Relaxed surfaces of Ba7Bi4O (C2/m)

Miller indices refer to the conventional cell with roughly a = 18.6 Å, b = 5.9 Å, c = 12.8 Å, beta = 128.2°. A slab's termination, or an adsorbate's site, needn't be the most stable one. Unless it was free, the lattice is the bulk crystal's, which may come from another functional.

A (22-1) slab (28 Ba, 16 Bi and 4 O atoms), relaxed in r2SCAN+rVV10 with the first 20 atoms held:
48
Lattice="9.6026 0 0 -2.843 19.7532 0 0 0 26.5409" pbc="T T F"
Ba 3.544 14.231 11.184
Bi 6.435 3.081 11.592
Ba 5.888 7.302 11.611
O 6.424 9.624 11.888
Ba 5.003 19.5 11.888
Ba 6.96 11.946 12.164
Bi 6.414 16.167 12.183
Ba -0.299 5.016 12.592
Bi 1.209 1.809 12.924
Ba -0.546 18.067 13.11
Ba 1.492 10.931 13.431
Bi 2.58 7.435 13.617
Ba 4.087 4.228 13.949
Bi 4.135 12.831 14.357
Ba 3.588 17.052 14.377
Ba 5.546 9.497 14.653
O 4.124 19.374 14.653
Ba 7.503 1.943 14.93
Bi 6.957 6.164 14.949
Ba 7.004 14.766 15.357
Ba 3.341 11.28 7.798
Bi 4.465 8.057 8.268
Ba 5.847 5.058 8.351
Bi 5.916 13.273 8.741
Ba 5.138 17.371 8.937
Ba 7.324 9.814 9.249
Bi -0.844 6.198 9.344
Ba 9.117 2.198 9.489
O 5.667 19.648 9.463
Ba -0.799 14.865 9.817
Ba 1.725 8.193 10.234
Bi 0.765 11.762 10.168
Ba 3.875 1.054 10.662
Bi 1.97 17.44 10.729
Bi -1.025 11.558 15.812
Ba -0.086 8.19 15.878
Ba 2.064 1.052 16.307
Bi 0.181 17.235 16.372
Ba 1.745 14.132 16.724
Ba 4.275 7.046 17.052
O 4.882 9.349 17.077
Bi 4.633 3.046 17.197
Ba 3.225 19.183 17.292
Ba 5.411 11.626 17.604
Bi 4.633 15.725 17.799
Ba 7.544 4.186 18.19
Bi 8.926 1.187 18.273
Ba -2.395 17.717 18.743

A (021) slab (28 Ba, 16 Bi and 4 O atoms), relaxed in r2SCAN+rVV10 with the first 20 atoms held:
48
Lattice="10.3925 0 0 2.6269 18.1162 0 0 0 27.1495" pbc="T T F"
Ba 7.448 0.995 11.523
Bi 9.34 12.545 11.587
Ba 8.977 5.156 11.793
O 9.581 0.118 12.182
Ba 10.894 9.176 12.182
Ba 2.419 13.195 12.57
Bi 2.056 5.806 12.777
Ba 3.948 17.356 12.84
Bi 3.863 10.184 13.118
Ba 3.961 2.479 13.472
Ba 5.31 6.933 13.677
Bi 8.035 17.343 14.031
Ba 7.949 10.171 14.309
Bi 7.215 3.605 14.373
Ba 9.479 14.332 14.579
Ba 8.769 0.235 14.968
O 10.083 9.294 14.968
Ba 10.686 4.255 15.356
Ba 1.823 8.416 15.626
Bi 2.558 14.982 15.563
Ba 6.186 1.803 7.84
Bi 10.033 16.959 8.517
Ba 9.74 7.481 8.613
Bi 9.151 3.516 8.8
Ba 11.315 13.96 8.961
Ba 0.124 0.025 9.523
Ba 2.027 4.083 9.674
O 1.202 8.199 9.804
Bi 4.191 14.699 10.073
Bi 3.604 1.2 10.2
Ba 3.533 8.036 10.319
Ba 7.429 15.958 10.632
Ba 6.161 11.604 10.746
Bi 7.367 8.186 11.026
Bi 1.904 1.225 16.123
Ba 5.737 15.923 16.403
Ba 4.469 11.569 16.517
Ba 5.738 1.375 16.83
Bi 5.667 8.211 16.95
Bi 7.707 12.829 17.076
O 8.069 1.213 17.346
Ba 7.244 5.328 17.476
Ba 9.147 9.386 17.626
Ba 10.976 13.568 18.188
Bi 10.512 5.895 18.35
Ba 9.924 1.93 18.536
Bi 1.865 10.568 18.633
Ba 3.085 7.608 19.309

A (31-3) slab (28 Ba, 16 Bi and 4 O atoms), relaxed in r2SCAN+rVV10 with the first 21 atoms held:
48
Lattice="12.6371 0 0 4.9277 12.2967 0 0 0 30.5656" pbc="T T F"
Bi 11.306 9.375 12.304
Ba 5.113 6.13 12.538
Bi 11.565 3.27 13.068
Ba 8.008 9.442 13.439
O 15.562 11.041 13.595
Ba 5.551 0.343 13.751
Bi 14.632 6.515 14.122
Ba 8.446 3.655 14.651
Bi 2.254 0.41 14.886
Ba 11.042 0.384 15.298
Ba 11.15 6.89 15.268
Ba 13.56 9.786 15.283
Bi 7.301 6.864 15.679
Ba 13.745 3.619 15.914
Bi 7.56 0.759 16.443
Ba 4.003 6.931 16.814
O 11.557 8.53 16.971
Ba 6.474 10.129 17.127
Bi 10.626 4.004 17.498
Ba 4.441 1.144 18.027
Bi 15.813 10.196 18.262
Ba 3.836 8.638 8.208
Ba 4.068 3.041 8.655
Ba 6.25 12.169 8.755
Bi 15.215 11.855 9.097
Bi 2.693 5.904 9.692
O 2.419 1.672 9.757
Ba 11.812 11.695 9.844
Ba 9.579 2.72 10.286
Bi 6.031 9.188 10.685
Bi 6.291 2.775 11.372
Ba 12.449 6.22 11.451
Ba 2.344 2.887 11.925
Ba 15 9.325 11.895
Ba 17.286 12.089 12.202
Ba 9.627 7.335 18.464
Ba 12.046 10.146 18.699
Ba 7.008 4.429 19.014
Bi 3.151 4.497 19.024
Ba 9.766 1.055 19.125
Bi 8.454 10.469 19.88
O 8.062 6.236 20.142
Ba 12.583 4.601 20.279
Ba 15.312 7.757 20.654
Bi 6.883 1.378 20.777
Bi 11.986 7.79 21.534
Ba 8.414 7.508 21.939
Ba 10.699 11.038 22.35

A (113) slab (70 Ba, 40 Bi and 10 O atoms), relaxed in r2SCAN+rVV10 with the first 42 atoms held:
120
Lattice="19.2053 0 0 2.0318 21.3448 0 0 0 28.5965" pbc="T T F"
Ba 2.297 5.414 12.274
Ba 11.9 5.414 12.274
Ba 5.746 13.503 12.309
Ba 15.349 13.503 12.309
Bi 2.921 15.865 12.43
Bi 12.523 15.865 12.43
Ba 10.176 18.487 12.382
Ba 19.779 18.487 12.382
Ba 6.089 9.82 13.019
Ba 15.691 9.82 13.019
Bi 9.257 3.774 13.607
Bi 18.859 3.774 13.607
Ba 2.001 1.152 13.655
Ba 11.604 1.152 13.655
Ba 6.431 6.136 13.728
Ba 16.034 6.136 13.728
Ba 9.881 14.225 13.763
Ba 19.483 14.225 13.763
Bi 7.297 16.538 14.144
Bi 16.9 16.538 14.144
O 5.21 12.274 14.298
O 14.813 12.274 14.298
Bi 3.123 8.011 14.452
Bi 12.726 8.011 14.452
Ba 10.143 10.324 14.834
Ba 19.745 10.324 14.834
Ba 6.387 2.052 14.941
Ba 15.99 2.052 14.941
Ba 3.989 18.413 14.868
Ba 13.592 18.413 14.868
Bi 10.767 20.775 14.989
Bi 20.369 20.775 14.989
Ba 4.332 14.729 15.578
Ba 13.934 14.729 15.578
Ba 9.847 6.062 16.215
Ba 19.45 6.062 16.215
Bi 7.5 8.684 16.166
Bi 17.102 8.684 16.166
Ba 4.674 11.046 16.288
Ba 14.277 11.046 16.288
Ba 8.124 19.135 16.322
Ba 17.726 19.135 16.322
Ba 18.414 0.344 8.105
Bi 14.502 15.527 8.384
Ba 7.071 12.85 8.484
Ba 16.61 12.968 8.451
Bi 4.939 15.388 8.475
Ba 11.966 17.925 8.834
Ba 10.719 2.98 9.102
Ba 2.41 17.528 9.158
Ba 4.508 0.33 9.325
Bi 0.701 6.333 9.335
Bi 10.38 6.414 9.319
Bi 8.757 19.291 9.411
Bi 18.353 19.405 9.388
Ba 13.902 0.37 9.548
O 18.238 2.261 9.586
O 8.562 2.683 9.743
Ba 1.447 2.999 9.731
Bi 4.795 10.829 9.844
Ba 2.483 13.324 9.776
Ba 12.088 13.501 9.777
Ba 7.599 8.578 9.903
Ba 17.142 8.572 9.904
Bi 14.408 10.917 9.854
Ba 17.126 4.494 10.288
Ba 7.511 4.708 10.512
Bi 3.516 20.548 10.594
Ba 11.72 9.195 10.936
Ba 6.037 17.566 10.919
Bi 13.201 20.403 10.888
Ba 2.096 9.141 10.951
Ba 15.491 17.55 10.962
Ba 8.1 0.888 11.278
Bi 9.114 11.683 11.408
Bi 18.732 11.659 11.417
Ba 17.588 0.954 11.68
Bi 4.642 2.851 11.808
O 6.758 7.529 11.845
Bi 14.373 2.889 11.876
O 16.334 7.531 11.863
Bi 3.618 0.315 16.72
O 3.689 17.018 16.733
Bi 13.35 0.353 16.788
O 13.265 17.02 16.751
Ba 0.403 2.25 16.917
Bi 1.291 12.89 17.179
Bi 10.909 12.866 17.189
Ba 9.891 2.316 17.318
Ba 4.532 6.999 17.635
Ba 17.927 15.408 17.646
Bi 6.822 4.146 17.709
Ba 13.986 6.983 17.678
Ba 8.303 15.353 17.66
Bi 16.507 4.001 18.002
Ba 12.512 19.841 18.085
Ba 2.897 20.055 18.308
Bi 5.615 13.632 18.742
Ba 2.881 15.977 18.693
Ba 12.424 15.97 18.694
Ba 7.935 11.047 18.819
Ba 17.54 11.225 18.82
Bi 15.228 13.72 18.753
Ba 16.544 0.206 18.866
O 9.429 0.521 18.853
O 18.959 0.943 19.011
Ba 4.09 2.834 19.049
Bi 1.67 5.144 19.209
Bi 11.267 5.258 19.186
Ba 13.483 2.874 19.272
Bi 9.643 18.135 19.277
Bi 19.322 18.216 19.261
Ba 17.613 7.021 19.439
Ba 7.273 0.224 19.494
Ba 8.057 6.623 19.763
Bi 15.084 9.161 20.121
Ba 3.413 11.58 20.146
Ba 12.952 11.699 20.113
Bi 5.521 9.022 20.213
Ba 18.783 2.861 20.491
